Relaxed structures: amorphous Ti39Te61 oxide

A learned potential made each cell by melting and quenching, and DFT then relaxed it at 0 K.

A cell of the glass, with its volume free (O66Te20Ti13), relaxed in r2SCAN+rVV10:
99
Lattice="11.2892 0 0 0 11.2892 0 0 0 11.2892" pbc="T T T"
O 6.021 4.008 0.026
Te 1.604 5.552 0.093
O 0.065 2.728 0.214
Te 9.659 10.432 0.236
Ti 3.883 0.435 0.455
O 9.76 8.615 0.639
O 0.154 11.009 0.613
Ti 6.292 2.263 0.742
O 0.294 6.862 0.697
O 7.88 1.267 0.826
Te 4.682 5.189 0.79
O 3.076 6.295 1.142
O 2.397 1.457 1.229
O 3.027 10.167 1.521
O 9.126 6.286 1.618
O 3.752 3.762 1.665
O 5.094 1.073 1.786
O 9.373 10.893 2.212
O 6.914 3.058 2.312
Ti 10.609 7.757 2.307
O 5.576 5.456 2.413
O 0.474 9.051 2.634
Te 8.584 1.322 2.681
Ti 3.307 2.393 2.766
Te 7.651 6.898 2.773
Te 1.83 10.627 2.937
Te 0.669 4.478 3.147
O 0.18 6.52 3.345
O 7.102 0.524 3.436
O 9.067 8.035 3.414
O 3.38 0.566 3.619
O 1.777 2.807 3.581
Ti 5.252 0.523 3.845
O 4.86 2.591 3.831
Ti 6.17 3.968 3.813
O 7.759 5.38 3.868
Te 2.111 7.236 3.993
O 5.42 9.888 4.092
O 2.105 5.285 4.259
O 2.413 9.491 4.329
O 9.445 0.664 4.733
O 6.786 7.565 5.005
O 5.055 4.896 5.111
Te 9.506 10.098 5.085
O 7.14 3.118 5.158
O 3.666 7.288 5.322
O 0.753 11.175 5.303
Te 0.261 1.743 5.548
O 1.029 7.775 5.477
O 5.486 0.846 5.655
Te 6.039 9.148 5.692
O 7.716 10.112 5.819
O 9.613 6.722 5.875
Ti 1.488 9.566 6.243
O 0.318 4.345 6.326
Te 4.42 5.975 6.446
Te 7.977 5.87 6.469
Te 6.789 1.842 6.61
O 1.865 2.093 6.583
O 3.178 10.006 6.675
O 10.216 10.063 6.837
O 2.857 5.1 6.988
O 10.533 1.569 7.105
Te 10.993 5.917 7.088
O 5.63 2.938 7.576
Ti 2.034 3.574 7.663
O 9.314 5.038 7.696
O 7.392 7.121 7.746
O 1.015 8.373 7.786
O 1.206 10.897 7.91
O 6.051 0.181 8.074
Ti 10.504 0.035 8.275
Te 3.052 11.176 8.283
O 8.754 0.561 8.727
O 3.35 2.974 8.684
O 5.855 5.067 8.932
O 0.678 3.897 8.982
O 3.183 9.437 9.152
O 5.525 8.269 9.261
Ti 6.515 6.642 9.445
Ti 5.061 3.371 9.452
O 10.558 7.279 9.5
Te 7.089 0.296 9.597
O 0.051 1.253 9.569
Te 0.77 8.423 9.633
O 10.451 9.98 9.624
O 6.89 2.174 9.912
Te 10.451 3.155 9.854
O 1.976 6.777 9.898
O 2.502 0.369 10.257
O 8.021 6.665 10.402
O 3.77 4.635 10.494
Te 4.233 8.643 10.575
O 10.188 4.864 10.723
O 4.682 1.838 10.787
Ti 9.675 6.549 11.035
O 4.995 10.331 10.985
Ti 1.06 1.138 11.191
O 5.494 6.7 11.239

A cell of the glass, with its volume free (O66Te20Ti13), relaxed in r2SCAN+rVV10:
99
Lattice="11.2147 0 0 0 11.2147 0 0 0 11.2147" pbc="T T T"
Te 7.401 1.617 0.175
O 5.544 5.757 0.219
O 6.051 8.428 0.27
O 8.201 6.309 0.548
O 0.704 1.587 0.61
O 7.254 3.545 0.555
O 4.089 10.55 0.601
O 9.629 0.133 0.668
O 10.697 6.942 0.843
Te 4.067 3.652 0.959
Te 1.23 7.797 1.128
O 0.371 9.477 1.075
Ti 6.001 10.198 1.131
O 5.898 1.095 1.233
Te 4.994 7.301 1.377
O 3.042 2.31 1.792
Te 9.485 9.824 1.795
Te 2.677 10.952 1.78
Te 0.82 2.891 1.991
O 3.326 5.12 1.97
O 7.594 10.295 2.086
O 2.556 9.085 2.256
O 5.273 9.008 2.56
O 10.233 2.722 2.742
O 5.265 3.49 2.727
Te 9.319 5.337 2.75
O 6.129 6.512 2.754
O 1.152 6.957 2.865
O 10.074 11.066 3.187
O 7.783 4.492 3.327
O 8.751 7.147 3.293
O 3.747 11.032 3.349
O 1.181 1.596 3.444
Ti 2.696 5.728 3.625
O 3.677 7.32 3.734
Te 5.396 1.842 3.825
O 1.608 4.163 3.922
Ti 3.83 9.108 3.989
Ti 6.058 4.727 4.082
Ti 10.357 1.347 4.158
Te 7.157 7.743 4.19
O 10.196 5.305 4.422
O 3.797 2.218 4.683
O 4.107 5.062 4.748
O 8.686 1.782 4.875
Ti 2.025 2.463 5.042
O 6.249 3.156 4.951
Te 0.65 8.041 4.963
O 2.141 9.144 5.014
O 6.672 6.18 5.177
O 1.469 6.334 5.313
O 0.009 2.802 5.406
O 5.033 9.349 5.356
O 6.578 0.317 5.643
Ti 0.243 4.571 5.552
O 10.785 0.198 5.694
O 8.254 8.059 5.958
O 2.045 1.095 6.259
O 2.087 3.923 6.36
Te 8.13 0.995 6.498
Ti 3.605 5.026 6.623
O 0.347 8.254 6.894
Ti 5.616 10.269 6.863
O 3.609 6.906 7.014
O 4.974 4.061 7.097
O 10.611 5.027 7.144
Te 0.72 0.175 7.224
O 7.391 2.554 7.268
Te 7.729 6.883 7.37
O 4.849 0.678 7.505
O 6.032 7.641 7.489
O 7.097 10.138 7.889
O 11.151 1.61 8.149
Te 1.006 6.972 8.218
O 4.329 9.494 8.156
Ti 5.97 3.112 8.376
O 2.961 5.022 8.583
Te 4.264 7.665 8.618
Te 9.945 3.865 8.714
O 8.316 7.853 8.912
O 2.338 0.457 9.03
O 6.576 4.591 9.141
O 2.325 8.058 9.079
O 4.186 2.55 9.242
Te 2.172 3.449 9.207
O 9.302 10.977 9.218
Te 4.155 0.536 9.286
O 0.365 4.37 9.533
O 10.969 7.492 9.465
Ti 8.043 9.782 9.52
O 6.547 1.88 9.741
O 9.083 5.244 9.731
O 9.759 2.339 10.327
Te 10.745 0.715 10.381
Ti 9.493 7.139 10.662
O 6.902 10.643 10.693
Ti 7.179 5.085 10.869
O 2.457 3.995 11
O 8.984 8.878 11.035

A cell of the glass, with its volume free (O68Te21Ti13), relaxed in r2SCAN+rVV10:
102
Lattice="11.3285 0 0 0 11.3285 0 0 0 11.3285" pbc="T T T"
Ti 10.979 2.429 0.011
Te 1.949 5.125 0.11
Te 0.642 10.869 0.095
O 10.375 0.702 0.216
Ti 5.763 1.857 0.291
Te 9.877 7.782 0.412
O 4.194 0.944 0.562
O 0.412 4.215 0.612
O 2.466 9.955 0.62
O 1.023 6.832 0.764
Te 8.214 4.283 0.964
O 4.308 8.152 0.98
O 10.753 9.301 1.04
O 9.504 2.958 1.123
O 6.801 1.35 1.821
O 6.262 9.832 1.908
O 0.883 11.316 1.956
Te 7.95 10.706 2.124
Te 1.776 7.59 2.389
Te 5.519 8.066 2.423
O 7.26 3.883 2.498
O 2.93 6.253 2.767
O 8.682 9.162 3.026
O 2.376 2.28 3.392
O 8.899 6.485 3.411
Ti 7.207 2.24 3.522
O 0.23 6.952 3.456
Te 10.488 5.294 3.623
O 4.411 8.952 3.591
Te 3.591 0.904 3.742
Te 0.403 10.516 3.656
O 7.674 0.236 3.785
O 5.185 2.513 3.764
O 10.625 0.649 3.895
O 8.987 2.777 4.189
O 0.916 4.391 4.187
O 2.09 11.012 4.351
O 6.806 7.787 4.512
Te 8.696 8.003 4.712
O 6.236 4.658 4.872
Ti 1.884 3.197 4.999
O 4.464 6.843 5.14
Ti 10.041 1.831 5.274
O 2.589 8.48 5.295
O 6.882 1.851 5.362
O 3.486 4.136 5.361
O 5.511 10.48 5.428
O 10.276 5.394 5.479
O 3.626 1.47 5.569
Te 5.189 3.202 5.637
Ti 4.625 8.852 5.607
Te 2.468 6.587 5.711
O 0.619 2.027 5.769
Ti 6.139 6.28 5.777
Ti 7.135 11.274 5.772
O 8.193 9.715 6.012
O 0.006 10.074 5.989
O 9.091 0.562 6.167
O 8.037 6.589 6.323
O 0.914 7.412 6.673
O 5.701 7.973 6.912
Ti 1.626 9.479 6.904
O 10.017 2.819 7.068
Te 9.009 5.038 7.064
Ti 9.837 10.346 7.114
O 1.517 4.251 7.217
O 3.666 9.395 7.229
O 2.008 0.013 7.302
O 5.77 5.178 7.264
O 3.254 6.609 7.51
O 9.866 8.441 7.498
O 6.708 0.358 7.563
Te 3.789 0.352 7.751
Te 0.18 2.065 7.983
O 10.379 5.773 8.056
O 10.7 0.352 8.165
O 6.859 2.919 8.244
Ti 11.182 7.517 8.217
O 3.426 2.126 8.468
Te 2.8 4.656 8.479
Ti 4.612 7.909 8.513
O 0.974 9.088 8.485
Te 7.677 1.334 8.845
O 8.612 10.281 8.827
O 7.928 5.429 8.974
Te 6.181 4.743 9.085
Te 7.792 8.62 9.119
O 6.017 9.205 9.286
O 5.37 6.579 9.447
O 1.729 5.91 9.631
O 10.573 2.756 9.652
O 3.39 11.324 9.666
O 3.485 8.593 9.801
O 2.131 3.548 10.039
O 10.535 7.692 10.037
O 6.425 0.851 10.219
Ti 3.205 1.862 10.436
O 4.554 3.066 10.843
O 7.121 3.348 11.117
O 8.207 8.616 11.096
Te 4.113 9.831 11.079
O 1.43 1.439 11.16

A cell of the glass, with its volume free (O66Te20Ti13), relaxed in r2SCAN+rVV10:
99
Lattice="11.3725 0 0 0 11.3725 0 0 0 11.3725" pbc="T T T"
O 4.679 4.019 0.067
O 6.751 2.595 0.491
O 2.083 4.113 0.605
O 4.57 9.544 0.716
Te 8.59 2.155 0.768
Ti 3.578 2.903 0.814
O 1.212 10.724 0.759
O 9.252 9.827 0.909
O 4.104 1 1.222
O 9.92 5.322 1.232
Te 3.821 7.835 1.223
Ti 0.524 4.817 1.338
Te 5.523 11.189 1.359
O 10.356 0.806 1.461
Te 0.86 1.009 1.451
O 7.936 0.757 1.909
O 1.028 6.311 2.248
O 7.641 6.656 2.22
Te 0.533 8.23 2.326
Ti 9.078 10.754 2.514
O 3.623 3.335 2.607
O 2.713 8.479 2.571
O 0.224 3.744 2.734
O 10.023 7.656 2.74
O 5.394 7.839 2.784
O 7.217 4.139 2.869
Te 9.283 5.947 2.876
Te 6.012 5.786 2.959
O 7.645 9.633 3.009
O 10.91 10.023 3.085
O 1.038 0.892 3.373
O 5.062 10.616 3.353
O 9.516 3.052 3.918
Te 6.168 9.306 4.138
O 9.515 0.288 4.233
O 0.825 8.078 4.247
O 7.005 1.643 4.508
Te 3.596 3.116 4.483
Ti 11.321 3.493 4.595
O 4.458 4.812 4.642
Te 11.286 11.194 4.608
Te 7.829 3.336 4.663
O 1.867 3.719 4.74
O 6.557 6.154 4.734
Te 2.436 7.505 5.118
O 7.154 10.423 5.503
O 10.736 4.878 5.619
O 11.361 1.912 5.671
O 1.637 6.191 6.094
Ti 7.167 0.713 6.225
O 10.61 9.381 6.196
Ti 5.621 5.217 6.287
O 2.232 8.928 6.336
O 5.293 0.881 6.422
O 8.345 2.372 6.474
O 4.869 3.522 6.789
O 2.81 1.902 6.872
O 7.292 4.777 7.107
O 4.897 6.584 7.087
Ti 1.028 1.888 7.241
Ti 0.262 5.406 7.211
O 0.981 11.333 7.227
O 1.066 3.872 7.432
Te 9.111 9.499 7.419
Ti 0.835 9.62 7.425
O 8.774 11.329 7.366
Te 4.487 1.875 7.802
Te 5.43 8.663 7.861
Te 7.927 3.319 8.18
O 6.912 1.509 8.265
O 6.472 10.213 8.271
O 3.703 11.153 8.319
O 0.671 7.047 8.362
O 10.296 5.018 8.631
O 10.606 9.64 8.597
O 6.707 7.585 8.822
O 0.568 1.929 9.035
O 1.694 9.416 9.143
O 6.249 3.739 9.182
O 4.334 8.73 9.427
Ti 7.264 0.056 9.516
O 8.489 9.864 9.795
Te 3.214 10.309 9.885
Te 1.375 3.409 10.02
Ti 0.942 7.552 10.089
O 8.92 6.875 10.238
Ti 9.927 5.236 10.359
O 8.574 1.076 10.55
O 5.912 11.353 10.646
O 2.597 2.073 10.678
O 8.399 4.233 10.653
Te 7.307 7.652 10.685
Te 10.218 10.26 10.687
Ti 6.465 4.187 10.886
O 0.336 6.007 10.873
O 10.983 8.545 10.882
O 11.126 3.539 11.083
O 6.355 6.104 11.141
O 2.429 7.989 11.216

A cell of the glass, with its volume free (O66Te20Ti13), relaxed in r2SCAN+rVV10:
99
Lattice="11.4737 0 0 0 11.4737 0 0 0 11.4737" pbc="T T T"
O 3.795 4.908 0.007
O 9.618 4.063 0.053
O 7.962 10.533 0.358
O 1.108 8.853 0.56
O 9.28 1.45 0.714
Ti 8.214 3.06 0.799
O 3.319 7.31 0.785
O 1.005 5.392 0.897
O 6.875 4.461 1.091
O 1.493 0.216 1.238
Te 8.196 8.599 1.284
Te 5.767 0.402 1.488
Ti 2.724 5.419 1.474
O 4.245 1.448 1.949
O 6.956 1.786 1.859
O 8.116 6.704 2.146
O 6.635 9.012 2.097
O 2.784 3.791 2.279
O 5.181 6.228 2.337
O 9.031 3.584 2.519
O 11.281 1.917 2.701
Te 6.844 5.422 2.695
O 11.24 10.217 2.838
Ti 0.758 0.357 2.942
Te 3.885 7.986 2.884
O 2.712 6.507 3.132
Ti 3.314 2.408 3.271
O 2.29 9.154 3.259
Te 0.466 8.579 3.442
O 2.371 0.768 3.712
Te 9.638 2.258 3.661
O 4.838 2.994 4.178
Te 0.692 4.553 4.466
O 9.393 8.183 4.549
O 1.906 2.948 4.632
O 10.99 6.184 4.64
O 7.631 2.923 4.81
O 10.547 3.484 4.846
O 4.551 8.207 4.803
O 0.17 0.359 4.948
Te 6.133 1.85 4.963
O 0.463 9.084 5.247
Te 7.914 9.411 5.273
Te 9.34 6.545 5.628
Ti 1.666 1.294 5.671
O 9.284 10.566 5.883
O 3.439 1.198 6.192
O 1.014 4.822 6.301
O 7.77 7.891 6.392
Ti 11.242 10.425 6.355
O 3.473 6.399 6.473
O 6.539 10.213 6.647
O 5.815 2.281 6.745
Te 4.639 7.899 6.691
O 0.816 2.261 6.925
O 3.549 3.949 6.913
Te 9.087 1.391 7.062
O 1.448 11.148 7.152
O 10.087 6.84 7.298
O 3.523 9.245 7.341
Ti 3.988 2.358 7.474
O 1.271 7.022 7.514
Te 2.296 5.388 7.622
O 10.895 9.308 7.681
O 10.572 0.472 7.781
O 9.136 3.001 8.031
O 7.787 0.68 8.185
Ti 11.446 7.788 8.474
Ti 2.48 10.346 8.523
Ti 0.704 1.479 8.603
Te 6.592 10.429 8.554
O 3.93 0.135 8.869
O 2.505 2.28 8.859
O 6.127 8.566 8.902
Te 6.895 3.837 8.971
O 8.378 9.675 8.975
Te 8.111 7.732 9.224
O 1.399 9.028 9.183
O 4.969 2.508 9.268
O 8.343 5.022 9.318
O 5.628 5.232 9.428
O 1.352 0.114 9.724
O 11.049 2.308 9.717
Ti 9.842 3.751 9.741
O 11.107 5.057 9.681
O 3.664 7.104 9.681
O 10.006 7.682 9.858
O 0.962 6.967 10.217
Te 3.771 1.427 10.271
O 7.54 2.829 10.48
O 2.983 9.945 10.705
Ti 2.376 8.227 10.795
Te 9.193 0.133 10.854
Te 4.9 6.332 10.879
O 5.514 0.602 11.109
O 7.566 7.783 11.091
Te 11.086 6.163 11.248
O 10.697 10.629 11.323
Ti 1.114 10.586 11.383

A cell of the glass, with its volume free (O68Te21Ti13), relaxed in r2SCAN+rVV10:
102
Lattice="11.4518 0 0 0 11.4518 0 0 0 11.4518" pbc="T T T"
Te 3.322 7.647 0.129
O 10.685 1.172 0.304
O 2.179 4.248 0.48
O 11.017 5.831 0.517
Ti 4.151 3.846 0.564
O 6.205 3.891 0.802
O 4.901 10.809 0.92
O 8.106 6.456 0.977
Ti 6.637 9.764 1.006
O 4.316 1.989 1.068
O 5.998 8.072 1.176
O 9.079 3.924 1.305
O 2.189 8.564 1.339
Te 10.275 9.326 1.445
O 8.431 9.714 1.614
Te 10.818 2.371 1.736
Ti 9.81 5.786 1.831
O 4.067 4.471 2.249
Te 6.708 6.58 2.259
O 10.164 7.648 2.28
O 0.714 1.082 2.551
O 9.477 1.622 2.84
O 6.333 10.432 2.909
O 10.97 5.014 3.118
Te 4.511 11.087 3.243
O 4.013 9.246 3.299
O 8.427 5.801 3.355
Te 2.562 7.961 3.407
O 2.692 2.53 3.638
O 7.122 7.871 3.642
Ti 4.142 3.695 3.935
O 1.061 8.826 3.937
O 5.904 4.607 4.11
Te 1.376 1.381 4.318
O 2.473 11.284 4.364
Ti 7.243 9.808 4.525
O 10.403 11.211 4.507
Ti 9.054 1.294 4.61
Te 0.407 5.655 4.671
Ti 8.566 6.916 4.751
O 8.988 8.968 4.797
O 5.045 2.266 4.936
O 8.035 2.947 4.925
O 7.792 0.029 4.971
O 5.179 10.88 5.041
O 3.347 4.789 5.125
O 10.341 6.578 5.325
O 3.174 7.595 5.311
O 0.252 4.002 5.516
Te 6.737 4.084 5.688
Te 10.637 9.777 5.664
O 7.766 5.728 5.849
O 10.197 1.897 5.913
O 6.767 8.886 6.037
Ti 5.088 0.96 6.278
Ti 3.447 6.142 6.367
O 0.72 11.142 6.508
O 5.292 6.635 6.647
O 3.215 0.991 6.656
Te 2.502 10.673 6.686
Te 10.041 3.576 6.81
O 1.53 6.113 6.833
Te 5.214 8.579 7.057
O 9.489 10.441 7.092
O 6.046 1.92 7.417
O 5.201 10.825 7.555
O 4.143 4.316 7.856
O 8.69 2.651 7.987
O 11.36 3.07 8.056
O 9.816 8.129 8.339
O 8.866 5.416 8.418
O 3.461 6.759 8.362
O 1.253 8.504 8.497
Ti 1.653 6.622 8.557
O 7.621 0.183 8.714
Te 2.594 2.982 8.703
O 6.195 8.684 8.658
O 2.462 10.928 8.679
Ti 7.265 2.069 8.844
Te 5.301 5.317 8.994
Te 9.497 9.932 8.961
Ti 6.201 10.635 9.146
O 11.223 10.701 9.102
O 1.876 4.621 9.283
O 11.363 6.074 9.311
O 6.354 3.741 9.355
Te 9.577 6.605 9.585
Te 10.889 2.006 9.775
Te 1.451 9.806 9.833
O 1.321 1.816 9.858
O 5.376 0.635 10.043
O 3.72 2.659 10.192
O 3.417 9.046 10.321
O 7.998 2.237 10.678
O 10.971 3.64 10.689
O 4.434 5.238 10.684
O 1.864 6.822 10.696
O 6.949 9.947 10.743
Ti 0.9 5.003 10.983
O 10.334 8.901 11.068
Te 3.94 0.662 11.248
Te 7.788 4.023 11.277
